Relaxed structures from a DFT study of Ge on C's site at the double Shockley stacking fault (6,2) on (0001) in SiC (P63mc); 4H polytype

They can include metastable forms, forms that only their symmetry keeps from distorting, and reference structures, such as a clean host or a free molecule. Many lattices were held, and may come from another functional. Learned potentials proposed many of the starting structures, and made any amorphous part.

A periodic cell with the fault and a point defect at one site (143 C, 1 Ge and 144 Si atoms), relaxed in r2SCAN:
288
Lattice="9.2277 -5.3276 0 0 10.6552 0 -1.538 0.8879 30.1994" pbc="T T T"
Si 4.614 -2.664 0.01
Si 7.69 -2.664 0.01
Si 0.001 -0.001 0.01
Si 3.076 -0.001 0.01
Si 6.152 0 0.01
Si 1.538 2.663 0.01
Si 4.614 2.663 0.01
Si 7.69 2.663 0.01
Si 0 5.327 0.01
Si 3.076 5.327 0.01
Si 6.152 5.327 0.01
Si 1.538 7.991 0.01
C 4.615 -2.665 1.894
C 7.691 -2.665 1.894
C 0.001 -0.001 1.894
C 3.077 -0.001 1.893
C 6.153 -0.001 1.893
C 1.539 2.663 1.894
C 4.615 2.663 1.893
C 7.691 2.663 1.894
C 0.001 5.327 1.893
C 3.077 5.327 1.894
C 6.153 5.327 1.894
C 1.539 7.991 1.893
Si 7.691 -4.441 2.523
Si 3.077 -1.777 2.523
Si 6.153 -1.777 2.523
Si 1.539 0.887 2.523
Si 4.615 0.887 2.523
Si 7.691 0.887 2.523
Si 0.001 3.551 2.523
Si 3.077 3.551 2.523
Si 6.153 3.551 2.523
Si 1.539 6.215 2.523
Si 4.615 6.215 2.523
Si 0.001 8.878 2.523
C 7.691 -4.441 4.413
C 3.077 -1.777 4.412
C 6.153 -1.777 4.412
C 1.539 0.887 4.413
C 4.615 0.887 4.412
C 7.691 0.887 4.412
C 0.001 3.551 4.413
C 3.077 3.551 4.412
C 6.153 3.551 4.412
C 1.539 6.215 4.412
C 4.615 6.215 4.412
C 0.001 8.878 4.412
Si 4.615 -2.665 5.034
Si 7.691 -2.665 5.034
Si 0.001 -0.001 5.035
Si 3.077 -0.001 5.035
Si 6.153 0 5.034
Si 1.539 2.663 5.035
Si 4.615 2.663 5.034
Si 7.69 2.663 5.034
Si 0.001 5.327 5.034
Si 3.077 5.327 5.034
Si 6.152 5.326 5.035
Si 1.539 7.991 5.034
C 7.69 -2.664 6.918
C 0 -0.001 6.918
C 3.077 -0.001 6.918
C 6.153 0 6.917
C 1.538 2.663 6.918
C 4.614 2.662 6.917
C 7.689 2.663 6.917
C 0 5.329 6.918
C 3.075 5.328 6.917
C 6.151 5.326 6.918
C 1.539 7.991 6.917
C 4.614 7.99 6.917
Si 1.539 -0.889 7.547
Si 4.617 -0.89 7.546
Si 7.69 -0.887 7.547
Si 0 1.775 7.547
Si 3.077 1.775 7.546
Si 6.152 1.775 7.549
Si 1.538 4.44 7.547
Si 4.611 4.437 7.546
Si 7.689 4.439 7.547
Si 0 7.106 7.546
Si 3.076 7.103 7.549
Si 6.151 7.103 7.547
C 1.541 -0.889 9.436
C 4.62 -0.892 9.434
C 7.691 -0.887 9.436
C 0 1.775 9.436
C 3.078 1.774 9.436
C 6.152 1.775 9.441
C 1.537 4.441 9.436
C 4.608 4.435 9.434
C 7.688 4.439 9.436
C 0 7.11 9.434
C 3.076 7.103 9.442
C 6.151 7.101 9.436
Si 4.616 -2.666 10.064
Si 7.688 -2.664 10.056
Si 3.085 -0.006 10.051
Si 6.154 -0.001 10.064
Si 1.54 2.664 10.056
Si 4.613 2.662 10.064
Si 7.69 2.665 10.064
Si 0 5.337 10.051
Si 3.074 5.326 10.065
Si 6.143 5.322 10.051
Si 1.539 7.993 10.065
Si 0 10.652 10.056
C 7.689 -2.664 11.94
C 3.094 -0.011 11.927
C 1.54 2.664 11.939
C 0.001 5.347 11.927
C 6.134 5.316 11.927
C 0.001 10.652 11.94
C 6.156 -0.002 11.953
C 4.612 2.66 11.953
C 7.689 2.667 11.953
C 3.073 5.326 11.953
C 1.54 7.994 11.953
C 4.617 7.987 11.953
Si 1.564 0.873 12.536
Si 0 3.58 12.536
Si 7.665 6.2 12.536
Si 3.081 -1.778 12.578
Si 6.154 -1.778 12.58
Si 4.618 0.883 12.578
Si 7.692 0.892 12.578
Si 3.075 3.55 12.58
Si 6.148 3.549 12.578
Si 1.537 6.219 12.578
Si 4.611 6.211 12.578
Si 0.001 8.88 12.58
C 1.579 0.864 14.402
C 0.001 3.597 14.402
C 7.65 6.191 14.402
C 3.081 -1.779 14.469
C 6.153 -1.777 14.472
C 4.618 0.884 14.469
C 7.692 0.891 14.469
C 6.148 3.549 14.469
C 3.076 3.551 14.472
C 1.538 6.219 14.469
C 4.611 6.212 14.469
C 0.001 8.879 14.472
Si 0.001 1.775 14.822
Si 4.614 -0.888 15.103
Si 7.686 -0.884 15.096
Si 3.083 1.776 15.096
Si 6.153 1.775 15.1
Si 1.543 4.444 15.096
Si 4.615 4.439 15.103
Si 7.688 4.432 15.096
Si 0.001 7.102 15.103
Si 3.077 7.103 15.1
Si 6.146 7.104 15.097
Si 1.541 9.76 15.096
C 4.607 -0.885 16.995
C 7.649 -0.824 16.995
Ge 0 1.775 16.988
C 3.153 1.778 16.995
C 6.152 1.775 16.991
C 4.621 4.443 16.996
C 7.654 4.371 16.995
C 1.579 4.504 16.995
C 0.001 7.095 16.995
C 3.077 7.103 16.991
C 6.075 7.106 16.995
C 1.574 9.699 16.995
Si 3.076 0 17.628
Si 6.124 0.03 17.625
Si 7.677 2.623 17.625
Si 4.655 2.672 17.625
Si 0 5.326 17.628
Si 6.153 5.327 17.628
Si 3.104 5.358 17.625
Si 1.551 7.951 17.625
Si 4.573 8 17.625
Si 7.468 -2.537 17.719
Si 1.76 2.791 17.719
Si 0 10.398 17.719
C 4.605 -2.657 19.522
C 3.073 0.001 19.517
C 6.141 0.004 19.521
C 4.623 2.67 19.521
C 7.692 2.652 19.521
C 0 5.323 19.517
C 3.087 5.331 19.521
C 6.155 5.329 19.517
C 1.537 7.979 19.521
C 7.647 -2.64 19.585
C 1.58 2.687 19.585
C 0 10.606 19.585
Si 4.61 0.894 20.149
Si 7.686 0.88 20.148
Si 6.16 3.551 20.149
Si 1.542 6.208 20.149
Si 4.618 6.222 20.149
Si 3.068 8.879 20.149
Si 6.124 -1.76 20.187
Si 1.542 0.885 20.154
Si 0 3.555 20.154
Si 3.104 3.567 20.187
Si 7.686 6.213 20.154
Si 0 8.846 20.187
C 1.538 0.887 22.041
C 4.61 0.891 22.037
C 7.688 0.883 22.036
C -0.001 3.552 22.041
C 6.156 3.553 22.037
C 1.538 6.211 22.037
C 4.617 6.218 22.037
C 7.688 6.215 22.041
C 3.071 8.881 22.037
C 6.135 -1.767 22.061
C 3.091 3.561 22.061
C 0 8.861 22.061
Si 6.15 -3.549 22.673
Si 4.603 -0.882 22.678
Si 7.686 -0.889 22.673
Si -0.001 1.776 22.669
Si 3.076 1.779 22.673
Si 6.151 1.776 22.667
Si 1.541 4.439 22.673
Si 4.623 4.445 22.679
Si 7.692 4.437 22.673
Si -0.001 7.091 22.678
Si 3.075 7.103 22.667
Si 1.535 9.765 22.673
C 6.151 -3.551 24.562
C 4.608 -0.885 24.566
C 7.688 -0.888 24.562
C -0.001 1.776 24.56
C 3.075 1.777 24.562
C 6.151 1.776 24.559
C 1.538 4.439 24.562
C 4.618 4.443 24.566
C 7.69 4.439 24.562
C -0.001 7.097 24.566
C 3.075 7.103 24.559
C 1.537 9.767 24.562
Si 7.689 -4.44 25.184
Si 6.149 -1.775 25.184
Si 1.537 0.888 25.184
Si 4.612 0.89 25.186
Si 7.688 0.886 25.186
Si -0.001 3.551 25.184
Si 3.077 3.553 25.184
Si 6.153 3.552 25.186
Si 1.538 6.214 25.186
Si 4.614 6.217 25.186
Si 0 8.877 25.184
Si 3.074 8.879 25.186
C 7.69 -4.44 27.067
C 6.151 -1.776 27.068
C 1.538 0.888 27.067
C 4.614 0.888 27.069
C 7.689 0.887 27.069
C 0 3.551 27.067
C 3.076 3.552 27.068
C 6.152 3.551 27.069
C 1.538 6.215 27.069
C 4.614 6.216 27.069
C 0 8.878 27.068
C 3.075 8.879 27.069
Si 4.613 -2.664 27.698
Si 7.689 -2.664 27.697
Si 0 -0.001 27.697
Si 3.076 0 27.698
Si 6.151 0 27.698
Si 1.538 2.664 27.697
Si 4.614 2.664 27.698
Si 7.69 2.663 27.698
Si 0 5.327 27.698
Si 3.076 5.327 27.698
Si 6.152 5.327 27.698
Si 1.538 7.991 27.698
C 4.614 -2.664 29.588
C 7.69 -2.664 29.587
C 0 -0.001 29.587
C 3.076 -0.001 29.587
C 6.152 -0.001 29.588
C 1.538 2.663 29.587
C 4.614 2.663 29.587
C 7.69 2.663 29.588
C 0 5.327 29.587
C 3.076 5.327 29.588
C 6.152 5.327 29.587
C 1.538 7.991 29.588

A periodic cell with the fault and a point defect at one site (143 C, 1 Ge and 144 Si atoms), relaxed in r2SCAN:
288
Lattice="9.2277 -5.3276 0 0 10.6552 0 -1.538 0.8879 30.1994" pbc="T T T"
Si 4.615 -2.665 0.005
Si 7.691 -2.665 0.006
Si 0.001 -0.001 0.006
Si 3.077 -0.001 0.006
Si 6.153 -0.001 0.005
Si 1.539 2.663 0.006
Si 4.615 2.663 0.005
Si 7.691 2.663 0.005
Si 0.001 5.326 0.005
Si 3.077 5.326 0.005
Si 6.153 5.326 0.005
Si 1.539 7.99 0.005
C 4.615 -2.665 1.888
C 7.691 -2.665 1.889
C 0.001 -0.001 1.889
C 3.077 -0.001 1.889
C 6.153 -0.001 1.888
C 1.539 2.663 1.889
C 4.615 2.663 1.889
C 7.691 2.663 1.888
C 0.001 5.326 1.888
C 3.077 5.326 1.888
C 6.153 5.326 1.888
C 1.539 7.99 1.889
Si 7.691 -4.441 2.518
Si 3.077 -1.777 2.518
Si 6.153 -1.777 2.518
Si 1.539 0.887 2.519
Si 4.615 0.887 2.518
Si 7.691 0.887 2.516
Si 0.001 3.551 2.518
Si 3.077 3.551 2.519
Si 6.153 3.551 2.518
Si 1.539 6.214 2.518
Si 4.615 6.215 2.516
Si 0.001 8.878 2.519
C 7.69 -4.44 4.408
C 3.076 -1.777 4.408
C 6.152 -1.776 4.407
C 1.539 0.888 4.408
C 4.615 0.888 4.408
C 7.69 0.888 4.404
C 0 3.552 4.408
C 3.077 3.552 4.408
C 6.153 3.552 4.407
C 1.538 6.215 4.407
C 4.614 6.215 4.404
C 0.001 8.878 4.408
Si 7.689 -2.663 5.03
Si 0 -0.001 5.03
Si 3.077 -0.001 5.03
Si 6.154 0.001 5.029
Si 1.538 2.664 5.03
Si 4.616 2.664 5.03
Si 7.69 2.662 5.029
Si -0.001 5.328 5.029
Si 3.078 5.328 5.029
Si 6.15 5.328 5.029
Si 1.538 7.99 5.03
Si 4.614 7.989 5.029
C 7.688 -2.662 6.914
C 3.078 -0.001 6.913
C 6.155 0.001 6.911
C 1.537 2.667 6.913
C 4.615 2.665 6.914
C 7.688 2.661 6.911
C -0.003 5.331 6.911
C 3.078 5.331 6.911
C 6.148 5.329 6.911
C 1.538 7.99 6.914
C 4.615 7.988 6.911
C -0.003 10.654 6.913
Si 6.152 -3.553 7.547
Si 4.622 -0.892 7.535
Si 7.691 -0.887 7.547
Si -0.003 1.778 7.539
Si 3.078 1.778 7.539
Si 6.151 1.775 7.547
Si 1.537 4.45 7.535
Si 4.612 4.44 7.547
Si 7.681 4.435 7.535
Si -0.001 7.105 7.547
Si 3.077 7.105 7.547
Si 1.538 9.765 7.539
C 4.632 -0.898 9.416
C 7.694 -0.888 9.44
C -0.002 1.778 9.428
C 3.077 1.777 9.428
C 6.149 1.773 9.441
C 4.609 4.44 9.441
C 7.671 4.43 9.416
C 1.537 4.462 9.416
C -0.002 7.108 9.44
C 3.077 7.108 9.441
C 6.154 7.101 9.441
C 1.537 9.766 9.428
Si 3.1 -0.014 10.022
Si 1.537 2.693 10.022
Si -0.025 10.641 10.022
Si 4.618 -2.665 10.064
Si 7.691 -2.664 10.066
Si 6.155 -0.003 10.064
Si 4.612 2.664 10.066
Si 7.684 2.663 10.064
Si 0.001 5.333 10.064
Si 3.074 5.333 10.064
Si 6.147 5.325 10.064
Si 1.537 7.994 10.066
C 3.116 -0.022 11.888
C 1.537 2.711 11.888
C -0.04 10.633 11.888
C 4.618 -2.665 11.954
C 7.689 -2.663 11.958
C 6.155 -0.002 11.955
C 4.613 2.665 11.958
C 7.685 2.663 11.955
C 0 5.333 11.955
C 3.075 5.333 11.955
C 6.148 5.326 11.955
C 1.537 7.992 11.958
Si 1.538 0.889 12.31
Si 6.15 -1.775 12.589
Si 4.62 0.891 12.582
Si 7.689 0.889 12.586
Si -0.006 3.558 12.582
Si 3.08 3.558 12.583
Si 6.152 3.553 12.589
Si 1.537 6.215 12.589
Si 4.613 6.216 12.586
Si 7.682 6.218 12.582
Si -0.002 8.873 12.582
Si 3.077 8.873 12.582
C 6.145 -1.771 14.481
Ge 1.538 0.888 14.476
C 4.69 0.891 14.481
C 7.689 0.888 14.477
C -0.041 3.617 14.481
C 3.116 3.617 14.481
C 6.159 3.556 14.481
C 1.538 6.208 14.481
C 4.614 6.216 14.477
C 7.613 6.219 14.481
C -0.036 8.812 14.481
C 3.112 8.812 14.481
Si 4.613 -0.887 15.114
Si 7.661 -0.857 15.111
Si 6.192 1.785 15.111
Si 1.538 4.439 15.114
Si 7.69 4.441 15.114
Si 4.642 4.471 15.111
Si -0.013 7.064 15.111
Si 3.088 7.064 15.111
Si 6.11 7.113 15.111
Si -0.222 1.905 15.206
Si 3.297 1.904 15.205
Si 1.538 9.511 15.206
C 6.143 -3.544 17.008
C 4.611 -0.886 17.003
C 7.679 -0.884 17.007
C 6.162 1.783 17.007
C 1.539 4.435 17.003
C 4.625 4.444 17.007
C 7.694 4.442 17.003
C 0.002 7.092 17.007
C 3.075 7.092 17.007
C -0.042 1.801 17.071
C 3.119 1.8 17.071
C 1.539 9.719 17.071
Si 3.08 -0.002 17.641
Si 6.148 0.007 17.635
Si 1.538 2.668 17.641
Si 7.699 2.664 17.635
Si -0.003 5.32 17.635
Si 3.08 5.32 17.635
Si 6.157 5.335 17.635
Si 4.606 7.992 17.635
Si -0.003 10.653 17.641
Si 7.662 -2.647 17.674
Si 4.643 2.68 17.674
Si 1.539 7.959 17.674
C 4.61 -2.662 19.523
C 7.674 -2.655 19.549
C 0 -0.001 19.528
C 3.077 -0.001 19.528
C 6.149 0.003 19.523
C 1.539 2.664 19.528
C 4.63 2.673 19.549
C 7.695 2.665 19.523
C 0 5.323 19.523
C 3.078 5.323 19.523
C 6.156 5.33 19.523
C 1.539 7.973 19.549
Si 7.691 0.888 20.147
Si 4.615 6.215 20.148
Si 7.69 -4.437 20.155
Si 6.142 -1.77 20.16
Si 1.539 0.888 20.151
Si 4.616 0.89 20.155
Si -0.002 3.551 20.155
Si 3.079 3.551 20.155
Si 6.163 3.557 20.16
Si 1.539 6.203 20.16
Si 0.003 8.877 20.155
Si 3.075 8.877 20.155
C 7.69 -4.44 22.039
C 3.076 -1.777 22.039
C 6.147 -1.773 22.042
C 1.538 0.888 22.037
C 4.614 0.888 22.039
C 7.69 0.888 22.034
C 0 3.551 22.039
C 3.077 3.551 22.039
C 6.158 3.555 22.042
C 1.538 6.209 22.042
C 4.614 6.215 22.034
C 0.001 8.879 22.039
Si 6.151 -3.551 22.667
Si 1.538 -0.888 22.667
Si 4.612 -0.887 22.671
Si 7.689 -0.888 22.667
Si 0 1.776 22.667
Si 3.076 1.776 22.667
Si 6.153 1.777 22.666
Si 1.538 4.436 22.671
Si 4.616 4.44 22.667
Si 7.693 4.441 22.671
Si 0.001 7.102 22.667
Si 3.076 7.102 22.667
C 6.152 -3.552 24.557
C 1.538 -0.889 24.557
C 4.613 -0.888 24.559
C 7.69 -0.888 24.557
C 0.001 1.775 24.557
C 3.076 1.775 24.557
C 6.153 1.775 24.557
C 1.539 4.438 24.559
C 4.615 4.439 24.557
C 7.692 4.44 24.559
C 0.001 7.102 24.557
C 3.077 7.102 24.557
Si 7.691 -4.44 25.18
Si 3.076 -1.777 25.18
Si 6.152 -1.776 25.179
Si 1.539 0.887 25.179
Si 4.615 0.888 25.18
Si 7.69 0.887 25.179
Si 0 3.551 25.18
Si 3.077 3.551 25.18
Si 6.153 3.551 25.179
Si 1.539 6.214 25.179
Si 4.615 6.215 25.179
Si 0.001 8.878 25.18
C 7.691 -4.44 27.063
C 3.077 -1.777 27.063
C 6.153 -1.777 27.063
C 1.539 0.887 27.063
C 4.615 0.887 27.063
C 7.691 0.887 27.063
C 0.001 3.55 27.063
C 3.077 3.55 27.063
C 6.153 3.551 27.063
C 1.539 6.214 27.063
C 4.615 6.214 27.063
C 0.001 8.878 27.063
Si 4.615 -2.665 27.693
Si 7.691 -2.665 27.693
Si 0.001 -0.001 27.693
Si 3.077 -0.001 27.692
Si 6.153 -0.001 27.693
Si 1.539 2.663 27.693
Si 4.615 2.663 27.693
Si 7.691 2.663 27.693
Si 0.001 5.326 27.692
Si 3.077 5.326 27.693
Si 6.153 5.327 27.692
Si 1.539 7.99 27.693
C 4.615 -2.665 29.582
C 7.691 -2.665 29.583
C 0.001 -0.001 29.583
C 3.077 -0.001 29.582
C 6.153 -0.001 29.582
C 1.539 2.663 29.583
C 4.615 2.663 29.583
C 7.691 2.663 29.582
C 0.001 5.326 29.582
C 3.077 5.326 29.582
C 6.153 5.326 29.582
C 1.539 7.99 29.583

A periodic cell with the fault and a point defect at one site (143 C, 1 Ge and 144 Si atoms), relaxed in r2SCAN:
288
Lattice="9.2277 -5.3276 0 0 10.6552 0 -1.538 0.8879 30.1994" pbc="T T T"
Si 4.614 -2.664 0.016
Si 7.69 -2.664 0.016
Si 0 0 0.015
Si 3.076 0 0.014
Si 6.152 0 0.015
Si 1.538 2.663 0.014
Si 4.614 2.663 0.014
Si 7.69 2.664 0.016
Si 0 5.327 0.016
Si 3.076 5.327 0.015
Si 6.152 5.327 0.016
Si 1.538 7.991 0.016
C 4.614 -2.664 1.899
C 7.691 -2.665 1.899
C 0.001 -0.001 1.898
C 3.077 -0.001 1.898
C 6.152 -0.001 1.898
C 1.539 2.663 1.898
C 4.614 2.663 1.898
C 7.69 2.663 1.899
C 0.001 5.327 1.899
C 3.077 5.327 1.899
C 6.152 5.327 1.899
C 1.539 7.991 1.899
Si 7.69 -4.441 2.528
Si 3.077 -1.776 2.528
Si 6.153 -1.777 2.528
Si 1.539 0.887 2.528
Si 4.614 0.887 2.528
Si 7.69 0.887 2.528
Si 0.001 3.551 2.528
Si 3.077 3.551 2.528
Si 6.152 3.551 2.528
Si 1.539 6.215 2.528
Si 4.614 6.215 2.528
Si 0.001 8.879 2.528
C 7.691 -4.441 4.417
C 3.077 -1.777 4.417
C 6.153 -1.777 4.417
C 1.539 0.887 4.417
C 4.615 0.887 4.417
C 7.691 0.887 4.417
C 0.001 3.551 4.417
C 3.077 3.551 4.417
C 6.153 3.551 4.417
C 1.539 6.215 4.417
C 4.615 6.215 4.417
C 0.001 8.878 4.417
Si 4.615 -2.665 5.04
Si 7.691 -2.665 5.039
Si 0.001 -0.001 5.039
Si 3.077 -0.001 5.039
Si 6.153 -0.001 5.039
Si 1.539 2.663 5.04
Si 4.615 2.663 5.039
Si 7.69 2.663 5.039
Si 0.001 5.327 5.039
Si 3.077 5.327 5.039
Si 6.153 5.326 5.04
Si 1.539 7.991 5.039
C 4.614 -2.664 6.923
C 7.69 -2.665 6.922
C 0 -0.001 6.922
C 3.077 -0.001 6.922
C 6.153 -0.001 6.923
C 1.538 2.663 6.923
C 4.615 2.663 6.922
C 7.69 2.663 6.922
C 0.001 5.327 6.922
C 3.076 5.327 6.922
C 6.152 5.327 6.923
C 1.538 7.991 6.923
Si 6.152 -3.553 7.552
Si 1.538 -0.888 7.551
Si 4.615 -0.889 7.552
Si 7.691 -0.889 7.551
Si 0 1.775 7.552
Si 3.077 1.775 7.552
Si 6.153 1.775 7.552
Si 1.538 4.439 7.552
Si 4.614 4.439 7.551
Si 7.69 4.439 7.552
Si 0 7.103 7.552
Si 3.076 7.103 7.553
C 1.539 -0.887 9.44
C 4.616 -0.889 9.442
C 7.692 -0.89 9.44
C 0 1.775 9.441
C 3.077 1.775 9.441
C 6.154 1.775 9.442
C 1.539 4.439 9.441
C 4.613 4.438 9.44
C 7.689 4.439 9.442
C 0.001 7.104 9.442
C 3.076 7.104 9.443
C 6.152 7.102 9.442
Si 4.615 -2.665 10.068
Si 7.69 -2.665 10.064
Si 0 -0.001 10.064
Si 3.077 -0.001 10.064
Si 6.156 -0.003 10.063
Si 1.539 2.663 10.064
Si 4.615 2.663 10.064
Si 7.691 2.663 10.068
Si 0.001 5.328 10.064
Si 3.077 5.327 10.064
Si 6.15 5.325 10.063
Si 1.539 7.994 10.063
C 7.69 -2.666 11.948
C 3.079 -0.001 11.948
C 6.159 -0.004 11.946
C 1.539 2.663 11.948
C 4.616 2.662 11.948
C 0.002 5.329 11.948
C 3.076 5.329 11.948
C 6.147 5.323 11.946
C 1.539 7.998 11.946
C -0.001 10.654 11.948
C 4.615 -2.665 11.955
C 7.691 2.663 11.954
Si 3.077 -1.774 12.579
Si 6.155 -1.778 12.579
Si 1.539 0.885 12.57
Si 4.624 0.882 12.565
Si 7.693 0.886 12.578
Si 6.151 3.55 12.579
Si 0 3.552 12.57
Si 3.079 3.552 12.57
Si 1.539 6.225 12.565
Si 4.613 6.214 12.579
Si 7.683 6.21 12.565
Si 0.001 8.881 12.579
C 4.633 0.877 14.441
C 1.539 6.236 14.442
C 7.673 6.204 14.442
C 3.079 -1.773 14.468
C 6.156 -1.78 14.468
C 1.54 0.885 14.454
C 7.695 0.886 14.468
C 6.151 3.548 14.468
C 0 3.552 14.454
C 3.079 3.552 14.454
C 4.611 6.214 14.468
C 0 8.882 14.468
Si 1.539 -0.887 15.094
Si 4.62 -0.889 15.092
Si 7.693 -0.89 15.094
Si -0.024 1.761 15.05
Si 3.102 1.761 15.05
Si 6.157 1.772 15.092
Si 4.613 4.438 15.094
Si 7.686 4.438 15.092
Si 1.539 4.468 15.051
Si 0.002 7.107 15.092
Si 3.076 7.107 15.092
Si 6.15 7.099 15.092
C -0.039 1.752 16.916
C 3.117 1.752 16.916
C 1.539 4.486 16.916
C 1.539 -0.888 16.987
C 4.619 -0.89 16.983
C 7.691 -0.889 16.987
C 6.156 1.772 16.983
C 4.614 4.439 16.987
C 7.686 4.438 16.983
C 0.002 7.107 16.983
C 3.076 7.108 16.983
C 6.149 7.1 16.983
Si 1.539 2.663 17.336
Si 4.614 -2.664 17.614
Si 7.684 -2.663 17.611
Si 3.079 -0.007 17.611
Si 6.152 0 17.618
Si 4.622 2.665 17.611
Si 7.691 2.663 17.614
Si -0.004 5.332 17.611
Si 3.081 5.332 17.611
Si 6.153 5.328 17.618
Si 1.538 7.99 17.618
Si -0.002 10.648 17.611
C 4.614 -2.664 19.505
C 7.613 -2.661 19.51
C 3.112 -0.068 19.51
C 6.145 0.004 19.51
Ge 1.538 2.664 19.502
C 4.691 2.666 19.51
C 7.69 2.664 19.505
C 6.159 5.332 19.51
C -0.041 5.393 19.51
C 3.116 5.393 19.51
C 1.538 7.983 19.51
C -0.036 10.587 19.51
Si 7.69 -4.44 20.143
Si 6.11 -1.767 20.139
Si 4.614 0.888 20.143
Si 7.661 0.919 20.139
Si 6.193 3.561 20.139
Si 1.537 6.215 20.143
Si 4.642 6.247 20.139
Si -0.013 8.839 20.139
Si 3.089 8.839 20.139
Si 1.538 0.632 20.231
Si -0.222 3.68 20.232
Si 3.298 3.68 20.231
C 7.691 -4.438 22.032
C 6.142 -1.768 22.035
C 4.61 0.89 22.032
C 7.678 0.892 22.034
C 6.16 3.559 22.035
C 1.537 6.213 22.032
C 4.623 6.22 22.035
C 0.001 8.868 22.035
C 3.073 8.869 22.035
C 1.537 0.84 22.096
C -0.043 3.576 22.096
C 3.117 3.577 22.096
Si 6.154 -3.544 22.668
Si 4.604 -0.888 22.668
Si 7.66 -0.871 22.706
Si -0.005 1.774 22.671
Si 3.079 1.774 22.671
Si 6.147 1.784 22.668
Si 1.537 4.444 22.671
Si 7.697 4.439 22.668
Si 4.641 4.456 22.706
Si -0.006 7.097 22.668
Si 3.08 7.097 22.668
Si 1.537 9.735 22.706
C 6.154 -3.547 24.562
C 4.607 -0.887 24.562
C 7.673 -0.879 24.585
C -0.001 1.776 24.563
C 3.075 1.776 24.563
C 6.148 1.781 24.562
C 1.537 4.44 24.563
C 4.628 4.449 24.585
C 7.694 4.44 24.562
C -0.004 7.099 24.562
C 3.077 7.099 24.562
C 1.537 9.75 24.585
Si 7.691 -4.439 25.186
Si 6.144 -1.773 25.194
Si 1.537 0.884 25.186
Si 4.611 0.889 25.186
Si 7.683 0.893 25.194
Si -0.004 3.554 25.186
Si 3.079 3.554 25.186
Si 6.158 3.554 25.194
Si 1.537 6.213 25.186
Si 4.618 6.221 25.194
Si -0.002 8.872 25.194
Si 3.077 8.872 25.194
C 7.69 -4.44 27.071
C 6.148 -1.776 27.076
C 1.538 0.887 27.071
C 4.613 0.888 27.071
C 7.688 0.891 27.076
C -0.001 3.552 27.071
C 3.076 3.552 27.071
C 6.155 3.551 27.076
C 1.538 6.215 27.071
C 4.615 6.219 27.077
C -0.003 8.877 27.076
C 3.078 8.877 27.076
Si 4.614 -2.664 27.709
Si 7.689 -2.664 27.701
Si 0 -0.001 27.702
Si 3.076 -0.001 27.701
Si 6.151 0 27.704
Si 1.538 2.664 27.699
Si 4.614 2.664 27.701
Si 7.689 2.664 27.709
Si -0.001 5.328 27.701
Si 3.076 5.328 27.702
Si 6.153 5.328 27.704
Si 1.538 7.99 27.704
C 4.614 -2.664 29.596
C 7.69 -2.664 29.591
C 0 0 29.591
C 3.076 0 29.592
C 6.152 0 29.593
C 1.538 2.663 29.59
C 4.614 2.664 29.591
C 7.69 2.663 29.596
C 0 5.327 29.591
C 3.076 5.327 29.592
C 6.152 5.327 29.593
C 1.538 7.991 29.593
